Relaxed structures from a DFT study of the etch step (*O)3Si(CF3) + HCl(g) → (*O)2SiCl(CF3) + *OH (HCl breaking the Si-O back bond) on α-cristobalite SiO2(101) with 4.9 single silanols per nm²

They can include metastable forms, forms that only their symmetry keeps from distorting, and reference structures, such as a clean host or a free molecule. Many lattices were held, and may come from another functional. Learned potentials proposed many of the starting structures, and made any amorphous part.

A slab (1 C, 1 Cl, 3 F, 16 H, 63 O and 32 Si atoms), relaxed in r2SCAN+rVV10 with the first 40 atoms held:
116
Lattice="12.8567 0 0 -2.0524 12.6918 0 0 0 25" pbc="T T F"
H 7.08 2.814 6
H 3.353 5.987 6
H -0.375 9.16 6
H 8.755 12.333 6
H 1.73 0.184 6.474
H 10.859 3.357 6.474
H 7.132 6.53 6.474
H 3.405 9.703 6.474
O 5.86 1.102 7.332
O 2.133 4.275 7.332
O 11.262 7.448 7.332
O 7.535 10.621 7.332
Si 6.589 2.542 7.355
Si 2.862 5.715 7.355
Si -0.866 8.888 7.355
Si 8.264 12.061 7.355
Si 2.254 0.295 7.843
O 9.267 0.518 7.774
Si 11.383 3.467 7.843
O 5.539 3.691 7.774
Si 7.656 6.64 7.843
O 1.812 6.864 7.774
Si 3.929 9.813 7.843
O 10.941 10.037 7.774
O 0 2.816 7.898
O 9.129 5.989 7.898
O 5.402 9.162 7.898
O 1.675 12.335 7.898
Si 5.232 0.017 8.345
O 2.383 1.84 8.29
Si 1.505 3.19 8.345
O 11.512 5.013 8.29
Si 10.634 6.363 8.345
O 7.785 8.186 8.29
Si 6.907 9.536 8.345
O 4.058 11.358 8.29
O 7.806 2.577 8.414
O 4.078 5.75 8.414
O 0.351 8.923 8.414
O 9.481 12.096 8.414
Si 5.378 4.893 8.846
Si 9.106 1.719 8.851
O 10.408 2.67 8.869
O 6.678 5.85 8.864
Si 1.649 8.065 8.854
O 2.953 9.023 8.863
Si 10.78 11.237 8.851
O -0.771 12.191 8.863
O 1.529 3.865 9.804
O 10.631 7.036 9.812
O 6.971 10.142 9.829
O 5.276 0.614 9.859
O 5.182 4.287 10.326
O 10.576 10.674 10.345
O 8.901 1.111 10.35
O 1.451 7.5 10.353
H 5.446 11.974 10.709
O 0.037 2.236 11.202
Si 0.827 3.649 11.234
Si 4.581 0.482 11.315
O 9.104 5.5 11.269
Si 9.954 6.879 11.27
Si 6.258 10.011 11.271
O 5.38 8.656 11.379
O 5.267 11.305 11.384
O 1.802 11.74 11.402
O -0.187 4.863 11.542
O 3.546 1.7 11.561
O 8.985 8.128 11.595
Si 5.669 4.548 11.849
Si 9.431 1.463 11.854
Si 1.926 7.7 11.89
Si 11.073 10.931 11.867
O 10.87 0.809 12.139
O 9.568 3.05 12.06
O 7.133 3.915 12.092
O 5.798 6.128 12.147
O 3.395 7.071 12.111
O -0.32 10.29 12.073
O -1.637 12.51 12.182
Si 12.429 1.181 12.349
Si 8.666 4.369 12.343
O 2.053 9.265 12.28
O 1.982 3.667 12.364
O 11.135 6.85 12.373
Si 4.936 7.467 12.393
O 7.393 10.043 12.413
Si 1.209 10.635 12.44
O 5.711 0.658 12.476
Si 3.314 2.827 12.72
Si -0.423 5.956 12.722
O 4.599 3.806 12.808
O 0.868 6.927 12.837
Si 8.749 9.22 12.784
O 8.373 0.816 12.902
O 10.006 10.234 12.851
Si 6.938 0.409 13.467
O -0.179 1.857 13.808
O 8.844 4.896 13.858
O 5.259 7.897 13.928
O 1.29 11.209 13.954
O 2.953 2.151 14.149
O -0.785 5.2 14.115
H 0.72 1.786 14.163
H 9.737 5.096 14.17
O 8.612 8.535 14.237
H 5.024 8.788 14.202
H -0.428 4.316 14.261
H 7.824 8.009 14.41
H 2.118 11.109 14.433
Cl 4.806 11.261 14.385
H 3.646 1.73 14.67
F 6.631 2.827 14.766
C 6.613 1.508 15.01
F 5.362 1.229 15.527
F 7.488 1.273 16.003

A slab (1 C, 1 Cl, 3 F, 16 H, 63 O and 32 Si atoms), relaxed in r2SCAN+rVV10 with the first 40 atoms held:
116
Lattice="12.8567 0 0 -2.0524 12.6918 0 0 0 25" pbc="T T F"
H 7.08 2.814 6
H 3.353 5.987 6
H -0.375 9.16 6
H 8.755 12.333 6
H 1.73 0.184 6.474
H 10.859 3.357 6.474
H 7.132 6.53 6.474
H 3.405 9.703 6.474
O 5.86 1.102 7.332
O 2.133 4.275 7.332
O 11.262 7.448 7.332
O 7.535 10.621 7.332
Si 6.589 2.542 7.355
Si 2.862 5.715 7.355
Si -0.866 8.888 7.355
Si 8.264 12.061 7.355
Si 2.254 0.294 7.843
O 9.266 0.518 7.774
Si 11.383 3.467 7.843
O 5.539 3.691 7.774
Si 7.656 6.64 7.843
O 1.812 6.864 7.774
Si 3.929 9.813 7.843
O 10.942 10.037 7.774
O 0 2.816 7.898
O 9.129 5.989 7.898
O 5.402 9.162 7.898
O 1.675 12.335 7.898
Si 5.232 0.017 8.345
O 2.383 1.84 8.29
Si 1.505 3.19 8.345
O 11.512 5.013 8.29
Si 10.634 6.363 8.345
O 7.785 8.186 8.29
Si 6.907 9.536 8.345
O 4.058 11.358 8.29
O 7.806 2.577 8.414
O 4.078 5.75 8.414
O 0.351 8.923 8.414
O 9.48 12.096 8.414
Si 5.379 4.894 8.848
Si 9.106 1.719 8.851
O 10.408 2.671 8.87
O 6.678 5.85 8.862
Si 1.651 8.065 8.855
O 2.952 9.024 8.863
Si 10.779 11.237 8.852
O -0.772 12.191 8.865
O 1.514 3.862 9.808
O 10.645 7.043 9.809
O 6.967 10.152 9.824
O 5.27 0.619 9.857
O 5.201 4.288 10.331
O 10.57 10.666 10.345
O 8.897 1.115 10.351
O 1.465 7.491 10.352
H 5.437 12.006 10.669
O 0.016 2.258 11.234
Si 0.816 3.666 11.244
O 9.092 5.51 11.237
Si 9.943 6.887 11.25
Si 4.571 0.519 11.315
Si 6.232 10.045 11.258
O 5.239 11.337 11.338
O 5.385 8.678 11.386
O 1.757 11.796 11.419
O 3.551 1.757 11.54
O -0.191 4.893 11.547
O 8.973 8.137 11.564
Si 9.412 1.472 11.86
Si 5.668 4.59 11.854
Si 1.927 7.732 11.889
Si 11.058 10.931 11.869
O 9.556 3.062 12.055
O 7.131 3.966 12.142
O 5.795 6.174 12.11
O -0.335 10.303 12.095
O 10.849 0.821 12.157
O 3.387 7.107 12.158
O 2.045 9.305 12.228
O -1.668 12.51 12.174
Si 8.675 4.392 12.336
Si 12.41 1.186 12.366
O 1.969 3.694 12.376
O 11.102 6.865 12.381
Si 4.929 7.507 12.42
O 7.388 10.107 12.385
Si 1.199 10.662 12.443
O 5.696 0.699 12.476
Si 3.316 2.866 12.715
Si -0.431 5.995 12.716
Si 8.705 9.235 12.734
O 4.587 3.862 12.813
O 0.846 6.978 12.833
O 8.348 0.84 12.904
O 9.991 10.213 12.851
Si 6.915 0.409 13.473
O -0.188 1.823 13.838
O 8.95 4.959 13.831
O 5.131 7.979 13.952
O 1.3 11.195 13.969
O 2.973 2.169 14.139
H 9.873 4.956 14.127
O -0.806 5.256 14.12
O 8.332 8.5 14.136
H 0.716 1.757 14.178
H 6.036 8.153 14.245
Cl 4.794 11.248 14.317
H -0.314 4.466 14.368
H 8.849 7.738 14.413
H 2.131 11.056 14.433
H 3.679 1.763 14.656
F 6.635 2.831 14.786
C 6.6 1.508 15.019
F 5.344 1.245 15.535
F 7.468 1.258 16.016
